Relaxed structures: P42/mnm RuO2(110) on I4/mmm ZrAl3(001)

4 cells of RuO2(110) on 5 of ZrAl3(001), with [1-1-2] along [2-10]; the film is strained by +1.5% and −0.1% in the plane and −0.4% along its normal. The learned potential PET-MAD placed the film on the substrate, for up to three pairs of terminations. DFT then relaxed up to 6 Å on each side of the interface, with the rest of the substrate held and the rest of the film rigid, and the same atoms of each slab alone.

The interface (60 Al, 64 O, 32 Ru and 20 Zr atoms), relaxed in r2SCAN+rVV10:
176
Lattice="3.994 7.988 0 -7.988 3.994 0 0 0 40.96" pbc="T T F"
Al -2 1.998 6.527
Al -5.994 5.992 6.527
Al -2 5.992 6.527
Al 1.994 5.992 6.527
Al -2 9.986 6.527
Zr -3.996 3.992 6.699
Zr -0.002 3.992 6.699
Zr -3.996 7.986 6.699
Zr -0.002 7.986 6.699
Zr 3.993 7.986 6.699
Al -3.994 1.996 8.654
Al 0 1.996 8.654
Al -5.99 3.995 8.654
Al -1.996 3.995 8.654
Al -3.994 5.99 8.654
Al 0 5.99 8.654
Al -5.99 7.989 8.654
Al -1.996 7.989 8.654
Al 1.998 7.989 8.654
Al -3.994 9.984 8.654
Zr -7.984 3.992 10.67
Zr -3.99 3.992 10.67
Zr 0.004 3.992 10.67
Zr -3.99 7.986 10.67
Zr 0.004 7.986 10.67
Al -1.994 1.995 10.839
Al -5.988 5.989 10.839
Al -1.994 5.989 10.839
Al 2 5.989 10.839
Al -1.994 9.983 10.839
Al -3.994 1.997 12.929
Al 0 1.997 12.929
Al -5.991 3.994 12.929
Al -1.997 3.994 12.929
Al 1.997 3.994 12.929
Al -3.994 5.991 12.929
Al 0 5.991 12.929
Al -1.997 7.988 12.929
Al 1.997 7.988 12.929
Al -3.994 9.985 12.929
Al 0 0 15.07
Al -3.994 3.994 15.07
Al 0 3.994 15.07
Al -3.994 7.988 15.07
Al 0 7.988 15.07
Zr -1.997 1.997 15.182
Zr -5.991 5.991 15.182
Zr -1.997 5.991 15.182
Zr 1.997 5.991 15.182
Zr -1.997 9.985 15.182
Al -3.965 2.006 17.22
Al -0.013 2.006 17.231
Al -5.996 3.991 17.188
Al -1.984 3.978 17.224
Al -4 5.968 17.204
Al 0.006 5.985 17.2
Al -5.994 7.976 17.215
Al -2.003 7.978 17.177
Al 2.003 8.007 17.224
Al -4.016 9.984 17.178
Zr -2.033 9.941 19.146
Zr -2.009 6.031 19.226
Al -3.99 3.967 19.326
Al 0.014 3.97 19.325
Zr -5.975 5.96 19.251
Zr 2.013 5.992 19.258
Al -4.034 7.967 19.347
Al 0.005 8.021 19.298
Al 3.985 7.975 19.255
Zr -2.001 1.983 19.421
Al -0.035 6.05 21.139
Al -6.104 3.93 21.159
Al -1.986 4.11 21.289
Al -3.86 9.949 21.297
Al -2.061 7.997 21.475
Al 0.001 1.907 21.565
Al -3.961 6.006 21.556
Al 2.242 7.757 21.646
Al -3.847 2.196 21.853
Al 2.088 4.28 21.862
O -0.622 8.569 22.448
O 1.33 2.671 22.513
O -5.284 3.353 22.571
O 0.484 5.237 22.576
O -4.204 5.623 23.361
O 1.776 7.562 23.412
O -3.207 2.505 23.576
Ru -3.495 7.532 23.606
O -5.273 8.576 23.589
Ru -1.478 1.479 23.719
Ru -2.525 4.481 23.703
O -1.884 6.329 23.789
Ru -4.474 10.497 23.757
O -7.806 4.34 23.939
Ru -6.01 4.954 23.93
Ru -0.085 6.928 23.896
O -2.875 9.386 23.944
O -0.916 3.354 23.965
Ru 0.852 3.924 24.084
Ru -1.093 9.91 24.052
O -5.503 3.491 25.128
O 0.411 5.498 25.133
O -6.52 6.406 25.128
O -0.558 8.386 25.109
O -1.641 1.385 25.734
O -3.648 7.376 25.714
O -2.664 4.38 25.769
O -4.671 10.373 25.764
Ru -3.142 5.897 26.949
O -3.973 2.283 27.014
Ru -2.142 2.898 26.959
Ru -5.629 3.407 27.038
O -0.301 3.515 26.998
O 2.016 4.284 27.023
O -7.287 4.507 26.999
O -4.968 5.289 27.042
Ru 0.356 5.41 27.043
Ru -6.626 6.391 27.044
O -1.307 6.511 27.003
O 1.02 7.287 27.042
Ru 2.856 7.882 26.963
Ru -0.636 8.387 27.041
Ru -4.141 8.878 26.958
O -2.299 9.502 26.986
O -1.642 1.397 28.216
O -2.641 4.393 28.216
O -3.639 7.388 28.216
O -4.638 10.384 28.216
O -5.639 3.395 28.927
O 0.352 5.392 28.927
O -6.638 6.39 28.927
O -0.647 8.387 28.927
O 0.005 0.283 30.148
O -3.297 2.511 30.145
O -0.993 3.279 30.148
Ru 0.851 3.893 30.134
Ru -6.138 4.891 30.134
O -4.295 5.507 30.145
O -1.992 6.274 30.148
Ru -0.147 6.888 30.134
O 1.696 7.504 30.145
O -5.294 8.502 30.145
O -2.99 9.27 30.148
Ru -1.146 9.884 30.134
Ru -1.646 1.397 30.16
Ru -2.645 4.392 30.16
Ru -3.643 7.388 30.16
Ru -4.642 10.383 30.16
O -5.637 3.394 31.332
O 0.354 5.391 31.332
O -6.635 6.39 31.332
O -0.644 8.387 31.332
O -1.648 1.395 32.094
O -2.647 4.39 32.094
O -3.645 7.386 32.094
O -4.644 10.381 32.094
Ru -5.644 3.389 33.201
Ru 0.347 5.387 33.201
Ru -6.642 6.385 33.201
Ru -0.651 8.382 33.201
O -4.012 2.27 33.346
O -0.285 3.513 33.336
O 1.979 4.267 33.346
O -7.274 4.511 33.336
O -5.01 5.266 33.346
O -1.283 6.508 33.336
O 0.981 7.263 33.346
O -2.282 9.504 33.336
Ru -2.149 2.894 33.373
Ru -3.148 5.889 33.373
Ru 2.843 7.886 33.373
Ru -4.146 8.884 33.373
O -1.645 1.398 34.449
O -2.644 4.393 34.449
O -3.642 7.389 34.449
O -4.641 10.384 34.449

The strained slab of P42/mnm RuO2(110) alone (64 O and 32 Ru atoms), relaxed in r2SCAN+rVV10:
96
Lattice="3.994 7.988 0 -7.988 3.994 0 0 0 25.6" pbc="T T F"
O -5.651 3.382 6.932
O 0.34 5.379 6.932
O -6.649 6.378 6.932
O -0.658 8.375 6.932
O -0.027 0.262 8.047
O -3.29 2.503 8.049
O -1.026 3.258 8.047
Ru 0.837 3.881 7.992
Ru -6.153 4.879 7.992
O -4.288 5.499 8.049
O -2.024 6.254 8.047
Ru -0.162 6.876 7.992
O 1.703 7.496 8.049
O -5.287 8.495 8.048
O -3.023 9.249 8.047
Ru -1.16 9.872 7.992
Ru -1.659 1.383 8.191
Ru -2.657 4.378 8.191
Ru -3.656 7.374 8.191
Ru -4.654 10.369 8.191
O -5.653 3.382 9.291
O 0.338 5.378 9.291
O -6.652 6.377 9.291
O -0.66 8.374 9.291
O -1.657 1.384 10.046
O -2.655 4.38 10.045
O -3.654 7.375 10.046
O -4.652 10.371 10.046
O -4 2.268 11.22
Ru -2.156 2.882 11.246
Ru -5.651 3.382 11.21
O -0.313 3.497 11.219
O 1.991 4.266 11.22
O -7.303 4.496 11.219
O -4.998 5.264 11.22
Ru 0.34 5.379 11.21
Ru -3.154 5.878 11.246
Ru -6.65 6.378 11.21
O -1.312 6.493 11.219
O 0.993 7.261 11.22
Ru 2.837 7.875 11.246
Ru -0.659 8.375 11.21
Ru -4.153 8.873 11.246
O -2.31 9.488 11.219
O -1.656 1.385 12.445
O -2.654 4.38 12.445
O -3.653 7.376 12.445
O -4.651 10.371 12.445
O -5.652 3.382 13.157
O 0.339 5.379 13.157
O -6.651 6.377 13.157
O -0.66 8.374 13.157
O -0.008 0.27 14.378
Ru -1.66 1.384 14.39
O -3.31 2.499 14.374
O -1.007 3.266 14.378
Ru 0.838 3.88 14.363
Ru -2.658 4.379 14.39
Ru -6.152 4.879 14.363
O -4.309 5.494 14.374
O -2.005 6.261 14.378
Ru -0.16 6.876 14.363
Ru -3.657 7.375 14.39
O 1.683 7.491 14.374
O -5.307 8.49 14.374
O -3.004 9.257 14.378
Ru -1.159 9.871 14.363
Ru -4.655 10.37 14.39
O -5.65 3.381 15.562
O 0.341 5.378 15.562
O -6.649 6.377 15.562
O -0.658 8.374 15.562
O -1.661 1.382 16.324
O -2.66 4.377 16.324
O -3.658 7.373 16.324
O -4.657 10.368 16.324
Ru -5.657 3.377 17.431
Ru 0.334 5.374 17.431
Ru -6.655 6.372 17.431
Ru -0.664 8.369 17.431
O -4.025 2.257 17.576
Ru -2.163 2.881 17.603
O -0.298 3.5 17.565
O 1.966 4.254 17.576
O -7.287 4.498 17.565
O -5.024 5.253 17.576
Ru -3.161 5.876 17.603
O -1.296 6.495 17.565
O 0.967 7.25 17.576
Ru 2.83 7.873 17.603
Ru -4.159 8.872 17.603
O -2.295 9.491 17.565
O -1.658 1.385 18.679
O -2.657 4.381 18.679
O -3.655 7.376 18.679
O -4.654 10.372 18.679

The interface (60 Al, 64 O, 32 Ru and 20 Zr atoms), relaxed in r2SCAN+rVV10:
176
Lattice="3.994 7.988 0 -7.988 3.994 0 0 0 43.2" pbc="T T F"
Al -0.006 1.996 7.566
Al -5.994 3.993 7.567
Al -2 3.993 7.567
Al 1.994 3.993 7.567
Al -4 5.99 7.566
Al -0.006 5.99 7.566
Al -2 7.987 7.567
Al 1.994 7.987 7.567
Al -4 9.984 7.566
Al -0.006 9.984 7.566
Al -3.999 3.994 9.671
Al -0.005 3.994 9.671
Al -3.999 7.988 9.671
Al -0.005 7.988 9.671
Al 3.989 7.988 9.671
Zr -2.001 1.996 9.767
Zr -5.995 5.99 9.767
Zr -2.001 5.99 9.767
Zr 1.993 5.99 9.767
Zr -2.001 9.984 9.767
Al -0.003 1.997 11.801
Al -5.995 3.994 11.8
Al -2.001 3.994 11.8
Al 1.994 3.994 11.8
Al -3.998 5.99 11.801
Al -0.003 5.991 11.801
Al -2.001 7.988 11.8
Al 1.994 7.988 11.8
Al -3.998 9.985 11.801
Al -0.004 9.985 11.801
Zr -1.997 1.997 13.819
Zr -5.991 5.991 13.819
Zr -1.997 5.991 13.819
Zr 1.997 5.991 13.819
Zr -1.997 9.985 13.819
Al 0 0 13.931
Al -3.994 3.994 13.931
Al 0 3.994 13.931
Al -3.994 7.988 13.931
Al 0 7.988 13.931
Al -3.994 1.997 16.072
Al 0 1.997 16.072
Al -5.991 3.994 16.072
Al -1.997 3.994 16.072
Al 1.997 3.994 16.072
Al -3.994 5.991 16.072
Al 0 5.991 16.072
Al -1.997 7.988 16.072
Al 1.997 7.988 16.072
Al -3.994 9.985 16.072
Al -1.991 2.003 18.18
Al -5.986 5.984 18.231
Al -2.001 5.992 18.204
Al 2.004 5.985 18.203
Al -1.989 9.993 18.166
Zr -3.987 3.988 18.313
Zr -0.003 3.984 18.299
Zr -3.992 7.991 18.274
Zr 0.008 8.007 18.371
Zr -3.989 11.978 18.357
Al 0.009 5.93 20.308
Al 2.046 8.037 20.338
Al -2.079 8.108 20.329
Al -0.088 2.028 20.417
Al -3.943 2.12 20.416
Al -1.99 4.024 20.435
Al -4.014 6 20.373
Al -5.992 7.929 20.363
Al -4.029 9.926 20.392
Al -5.958 3.929 20.467
Al -6.145 5.916 22.123
Al 1.957 5.946 22.119
Al -1.961 6.227 22.116
Zr 0.025 8.016 22.224
Al -1.872 1.975 22.513
Al -1.899 10.035 22.564
Zr -4.059 11.765 22.669
Zr -0.131 4.163 22.818
Zr -4.066 7.936 22.846
Zr -3.659 4.351 22.992
O 1.817 4.855 23.566
O -5.177 5.881 23.606
O -4.629 2.654 23.777
O 0.562 7.652 24.01
O 0.354 2.777 24.639
O -6.922 3.867 24.581
O -0.631 5.369 24.632
Ru -2.358 6.623 24.724
O 2.894 6.989 24.666
Ru -3.401 9.807 24.737
O -1.799 8.543 24.838
Ru -0.605 1.023 24.877
Ru -1.513 3.523 24.907
O -3.992 7.851 24.897
O -3.124 4.718 24.964
Ru 1.152 6.201 25.148
Ru -5.842 7.27 25.143
Ru -5.097 4.233 25.155
Ru -0.091 9.139 25.187
O -2.338 1.805 25.273
O -4.643 2.706 26.289
O 1.65 4.726 26.288
O -5.459 5.769 26.28
O 0.49 7.633 26.324
O -2.372 6.723 26.847
O -0.362 0.776 26.926
O -1.339 3.756 26.93
O -3.427 9.76 26.864
Ru -0.907 2.246 28.145
O -3.741 4.627 28.139
Ru -1.901 5.248 28.106
Ru -2.908 8.236 28.087
Ru -3.9 11.231 28.098
O -2.755 1.638 28.152
Ru -4.423 2.75 28.196
O 0.928 2.864 28.199
O -6.072 3.865 28.194
Ru 1.593 4.737 28.206
Ru -5.409 5.747 28.197
O -0.069 5.842 28.198
O 2.25 6.63 28.161
O -4.734 7.623 28.167
Ru 0.581 7.731 28.21
O -1.083 8.842 28.186
O -0.408 0.749 29.376
O -1.406 3.745 29.376
O -2.405 6.74 29.376
O -3.403 9.736 29.376
O -4.404 2.746 30.087
O 1.587 4.743 30.087
O -5.403 5.742 30.087
O 0.588 7.739 30.087
Ru -0.411 0.748 31.321
O -2.062 1.863 31.305
O 0.241 2.63 31.308
O -6.748 3.629 31.308
Ru -1.41 3.744 31.321
Ru -4.903 4.243 31.294
O -3.06 4.859 31.305
O -0.757 5.626 31.308
Ru 1.088 6.24 31.294
Ru -2.408 6.739 31.321
O 2.931 6.856 31.305
Ru -5.902 7.239 31.294
O -4.059 7.854 31.305
O -1.756 8.621 31.308
Ru 0.089 9.235 31.294
Ru -3.407 9.735 31.321
O -4.402 2.746 32.492
O 1.589 4.743 32.492
O -5.4 5.741 32.492
O 0.591 7.738 32.492
O -0.413 0.746 33.255
O -1.411 3.742 33.255
O -2.41 6.737 33.255
O -3.409 9.733 33.255
Ru -4.409 2.741 34.361
Ru 1.582 4.738 34.361
Ru -5.407 5.737 34.361
Ru 0.584 7.734 34.361
O -2.777 1.622 34.506
Ru -0.914 2.245 34.533
O 0.95 2.864 34.496
O -6.039 3.863 34.496
O -3.775 4.617 34.506
Ru -1.913 5.241 34.533
O -0.048 5.86 34.496
O 2.216 6.614 34.506
O -4.774 7.613 34.506
Ru -2.911 8.236 34.533
O -1.047 8.855 34.496
Ru -3.91 11.232 34.533
O -0.41 0.75 35.609
O -1.409 3.745 35.609
O -2.407 6.74 35.609
O -3.406 9.736 35.609
